Relaxed structures from a DFT study of an interstitial N2 molecule in amorphous Ga2O3

They can include metastable forms and reference structures, such as a clean host or a free molecule. Learned potentials proposed many of the starting structures, and made any amorphous part.

A periodic cell (Ga72N2O108), relaxed in r2SCAN:
182
Lattice="12.8193 0 0 0 12.8193 0 0 0 12.8193" pbc="T T T"
O 3.839 7.92 0.117
Ga 8.319 9.343 0.112
O 12.074 9.663 0.069
O 10.646 2.28 0.252
Ga 11.525 3.885 0.323
O 2.768 12.604 0.28
O 8.1 3.801 0.515
Ga 6.524 1.758 0.628
O 1.756 9.794 0.576
O 5.757 0.08 0.676
Ga 1.638 1.17 0.729
O 8.171 11.098 0.736
O 10.501 12.223 0.842
Ga 1.864 4.656 0.873
Ga 4.78 6.45 0.917
O 0.509 7.318 0.968
Ga 3.161 10.96 1.058
Ga 11.508 6.823 1.319
O 0.106 0.327 1.405
O 6.574 5.555 1.36
O 8.655 8.139 1.381
O 2.038 2.834 1.465
Ga 11.199 1.093 1.56
O 11.016 5.093 1.674
O 3.564 5.444 1.837
Ga 0.236 9.13 1.757
Ga 7.389 7.088 2.018
O 5.671 7.821 2.027
O 4.835 10.715 2.036
Ga 9.113 11.973 2.16
Ga 7.318 4.016 2.268
O 6.585 2.317 2.36
O 12.052 2.805 2.428
O 11.503 8.177 2.535
O 1.046 5.019 2.592
Ga 5.584 12.386 2.55
O 12.422 10.549 2.814
O 9.856 0.786 2.916
O 4.336 0.992 2.856
O 2.381 11.338 2.857
O 1.586 8.422 3.027
Ga 0.522 12.157 2.989
Ga 1.06 3.003 3.051
Ga 5.391 9.311 3.072
O 7.361 12.224 3.077
Ga 10.809 3.946 3.312
O 8.866 3.988 3.297
O 1.612 0.986 3.426
Ga 1.444 6.617 3.484
O 9.486 10.721 3.498
Ga 5.093 2.546 3.567
O 5.783 4.375 3.639
Ga 4.071 5.134 3.603
Ga 10.931 9.521 3.707
O 7.837 6.655 3.758
Ga 3.169 0.003 4.027
O 3.425 3.446 4.126
O 6.975 9.445 4.05
Ga 2.346 9.724 4.053
O 4.099 9.067 4.344
O 12.397 0.027 4.514
O 3.002 6.328 4.521
Ga 7.876 11.045 4.473
O 4.854 12.029 4.51
Ga 8.698 5.256 4.622
O 10.569 5.391 4.641
Ga 9.717 1.238 4.724
Ga 8.089 8.148 4.823
O 9.91 8.242 4.849
O 10.92 2.69 4.851
O 0.936 3.071 4.921
O 0.456 6.814 5.109
O 1.648 10.875 5.206
Ga 0.809 1.184 5.289
O 5.717 2.046 5.269
O 11.627 9.981 5.43
Ga 5.832 0.258 5.663
O 8.406 2.083 5.738
O 2.508 0.579 5.771
Ga 2.558 3.519 5.764
Ga 11.665 6.29 5.819
Ga 11.725 11.77 5.841
O 7.399 12.166 5.879
O 10.045 12.556 5.856
O 7.584 4.951 6.006
Ga 6.591 3.363 6.227
Ga 4.245 8.695 6.157
Ga 1.929 6.784 6.335
O 8.584 9.955 6.282
O 7.291 7.636 6.434
O 2.427 8.588 6.387
Ga 11.635 3.164 6.465
Ga 10.375 9.156 6.544
O 12.361 4.806 6.759
O 5.495 9.85 6.837
O 12.817 1.802 6.938
O 2.376 5.022 6.867
O 5.224 4.518 6.976
Ga 6.318 6.09 7.002
Ga 1.525 10.531 6.965
O 10.876 7.388 7.149
O 3.223 2.621 7.248
O 4.745 7.238 7.22
Ga 8.825 11.741 7.221
O 0.117 11.871 7.229
O 4.946 0.208 7.332
Ga 7.214 9.26 7.412
Ga 3.135 0.736 7.505
Ga 8.876 2.122 7.508
O 3.072 11.246 7.844
O 7.322 3.002 7.926
O 10.391 3.107 7.874
O 10.433 10.548 7.915
Ga 5.273 11.331 7.922
O 0.953 6.833 8.075
O 9.069 0.45 8.276
Ga 3.652 4.188 8.25
Ga 0.584 5.031 8.34
O 7.225 11.082 8.334
O 0.616 9.788 8.451
Ga 0.204 1.236 8.676
O 6.704 5.863 8.846
Ga 12.03 11.044 8.812
Ga 10.868 6.81 8.92
O 1.99 0.783 9.034
Ga 4.254 7.391 9.012
N 6.706 0.862 9.153
O 2.888 8.585 9.248
O 7.553 8.748 9.176
O 11.752 0.064 9.266
O 1.739 4.018 9.31
Ga 6.666 4.039 9.287
O 11.736 5.213 9.31
Ga 0.921 8.191 9.322
O 3.637 5.736 9.414
Ga 3.12 10.37 9.486
O 4.911 3.412 9.575
O 4.971 10.647 9.632
Ga 10.905 3.57 9.725
Ga 10.093 0.54 9.811
O 9.3 6.647 9.818
O 12.481 2.597 9.862
O 11.822 8.07 9.856
N 6.625 1.328 10.137
Ga 7.295 7.142 10.094
Ga 6.869 10.264 10.087
O 9.691 2.236 10.316
O 5.382 7.825 10.371
O 2.029 11.225 10.698
O 7.626 3.908 10.813
O 12.107 10.798 10.756
Ga 2.349 0.211 10.886
O 4.182 0.629 10.922
Ga 1.138 3.19 10.937
Ga 4.5 2.467 11.128
O 6.761 11.801 11.142
O 9.617 12.153 11.067
Ga 3.559 5.191 11.159
O 1.184 8.454 11.18
Ga 9.489 5.981 11.536
Ga 11.259 8.545 11.541
O 2.991 3.456 11.551
O 10.348 4.347 11.589
O 1.262 1.424 11.706
O 7.714 6.431 11.807
O 6.851 9.237 11.811
O 9.728 9.594 11.75
Ga 0.808 10.207 11.752
Ga 5.022 8.875 11.889
Ga 5.106 12.134 11.941
Ga 9.048 2.796 12.022
O 5.104 5.594 12.073
O 4.251 10.537 12.241
Ga 10.827 11.142 12.165
Ga 8.163 12.328 12.179
Ga 6.774 4.721 12.291
O 2.267 5.874 12.29
O 10.783 6.991 12.429
O 5.598 2.97 12.48
O 0.388 4.064 12.471
O 8.096 1.253 12.635
Ga 1.969 7.675 12.668

A periodic cell (Ga72N2O108), relaxed in HSE06:
182
Lattice="12.8193 0 0 0 12.8193 0 0 0 12.8193" pbc="T T T"
O 3.839 7.912 0.105
Ga 8.311 9.36 0.102
O 12.078 9.665 0.062
O 10.637 2.299 0.265
Ga 11.517 3.899 0.313
O 2.768 12.607 0.298
O 8.088 3.803 0.508
Ga 6.524 1.762 0.626
O 1.754 9.802 0.583
O 5.757 0.086 0.676
Ga 1.634 1.169 0.721
O 8.183 11.116 0.72
O 10.508 12.23 0.835
Ga 1.861 4.653 0.88
Ga 4.779 6.447 0.915
O 0.504 7.33 0.961
Ga 3.156 10.965 1.064
Ga 11.51 6.831 1.317
O 0.105 0.346 1.42
O 6.58 5.569 1.356
O 8.619 8.155 1.367
O 2.019 2.832 1.464
Ga 11.195 1.101 1.558
O 11.036 5.099 1.675
O 3.569 5.437 1.83
Ga 0.234 9.132 1.757
Ga 7.372 7.103 2.026
O 5.652 7.821 2.041
O 4.823 10.72 2.05
Ga 9.121 11.976 2.151
Ga 7.316 4.025 2.26
O 6.59 2.326 2.352
O 12.041 2.811 2.443
O 11.494 8.189 2.524
Ga 5.586 12.39 2.545
O 1.058 5.024 2.594
O 12.426 10.552 2.811
O 9.867 0.778 2.919
O 4.352 1.002 2.864
O 2.377 11.341 2.875
Ga 1.04 3 3.045
O 1.573 8.415 3.037
Ga 0.522 12.159 2.991
Ga 5.377 9.312 3.082
O 7.362 12.221 3.06
O 8.867 4.015 3.285
Ga 10.803 3.954 3.315
O 1.617 0.987 3.429
Ga 1.455 6.612 3.5
O 9.479 10.721 3.487
Ga 5.115 2.549 3.578
O 5.787 4.379 3.621
Ga 4.074 5.128 3.59
Ga 10.925 9.524 3.703
O 7.841 6.673 3.759
Ga 3.179 0.016 4.018
Ga 2.338 9.724 4.05
O 3.453 3.448 4.143
O 6.967 9.451 4.052
O 4.086 9.067 4.352
O 12.415 0.021 4.524
O 3.013 6.317 4.514
Ga 7.87 11.049 4.453
O 4.861 12.045 4.504
Ga 8.694 5.269 4.615
Ga 9.734 1.231 4.726
O 10.565 5.389 4.654
Ga 8.082 8.159 4.829
O 9.899 8.255 4.849
O 10.922 2.695 4.854
O 0.955 3.068 4.915
O 0.459 6.791 5.121
O 1.626 10.834 5.224
Ga 0.824 1.184 5.284
O 5.744 2.046 5.277
O 11.613 9.984 5.423
Ga 5.839 0.255 5.667
O 8.425 2.074 5.736
O 2.512 0.564 5.769
Ga 2.563 3.541 5.758
Ga 11.668 6.274 5.832
Ga 11.736 11.764 5.843
O 7.409 12.164 5.863
O 10.058 12.553 5.858
O 7.579 4.955 5.994
Ga 6.598 3.369 6.238
Ga 4.242 8.675 6.159
O 8.582 9.953 6.293
Ga 1.915 6.777 6.356
O 7.29 7.642 6.435
O 2.436 8.558 6.414
Ga 11.642 3.151 6.467
Ga 10.372 9.156 6.538
O 12.368 4.791 6.769
O 5.484 9.837 6.832
O 0.009 1.795 6.931
O 2.394 5.031 6.868
O 5.24 4.519 6.992
Ga 6.33 6.092 7.01
Ga 1.527 10.524 6.981
O 10.879 7.386 7.148
O 3.221 2.637 7.242
O 4.764 7.238 7.235
Ga 8.823 11.737 7.211
O 0.115 11.855 7.239
O 4.931 0.188 7.322
Ga 7.205 9.267 7.411
Ga 3.143 0.767 7.491
Ga 8.883 2.112 7.502
O 7.342 3.011 7.925
O 10.402 3.083 7.874
O 10.439 10.538 7.913
O 3.079 11.205 7.855
Ga 5.23 11.307 7.915
O 0.941 6.823 8.092
Ga 3.664 4.196 8.247
O 9.066 0.442 8.273
O 7.202 11.081 8.322
Ga 0.566 5.029 8.362
O 0.621 9.786 8.469
Ga 0.205 1.227 8.668
O 6.723 5.859 8.847
Ga 12.027 11.039 8.815
Ga 10.867 6.82 8.921
O 1.995 0.772 9.014
Ga 4.256 7.383 9.019
N 6.689 0.865 9.118
O 7.536 8.755 9.174
O 11.75 0.064 9.257
O 1.733 4.032 9.32
Ga 6.67 4.037 9.284
O 11.712 5.209 9.303
Ga 0.92 8.188 9.333
O 2.886 8.566 9.269
O 3.65 5.726 9.424
Ga 3.111 10.349 9.499
O 4.917 3.405 9.57
O 4.96 10.634 9.634
Ga 10.909 3.557 9.72
Ga 10.092 0.537 9.803
O 12.492 2.596 9.848
O 9.305 6.671 9.821
O 11.828 8.06 9.875
N 6.611 1.311 10.105
Ga 7.293 7.148 10.089
Ga 6.851 10.271 10.075
O 9.709 2.231 10.325
O 5.382 7.822 10.374
O 2.038 11.224 10.71
O 7.622 3.899 10.811
O 12.114 10.814 10.761
Ga 2.351 0.211 10.866
O 4.177 0.631 10.935
Ga 1.139 3.189 10.938
Ga 4.502 2.468 11.123
O 6.752 11.807 11.136
O 9.618 12.16 11.066
Ga 3.555 5.187 11.167
O 1.191 8.459 11.187
O 2.993 3.452 11.541
Ga 9.487 5.986 11.528
O 10.342 4.352 11.587
Ga 11.254 8.545 11.552
O 1.272 1.419 11.696
O 7.712 6.421 11.789
O 6.845 9.251 11.803
O 9.734 9.602 11.758
Ga 0.808 10.206 11.757
Ga 5.021 8.878 11.886
Ga 5.104 12.136 11.947
Ga 9.042 2.801 12.018
O 5.1 5.583 12.079
Ga 10.827 11.147 12.16
Ga 8.159 12.338 12.162
Ga 6.773 4.722 12.283
O 2.265 5.868 12.299
O 4.259 10.538 12.253
O 10.769 6.995 12.436
O 5.601 2.962 12.469
O 0.385 4.057 12.47
O 8.088 1.259 12.621
Ga 1.967 7.67 12.668
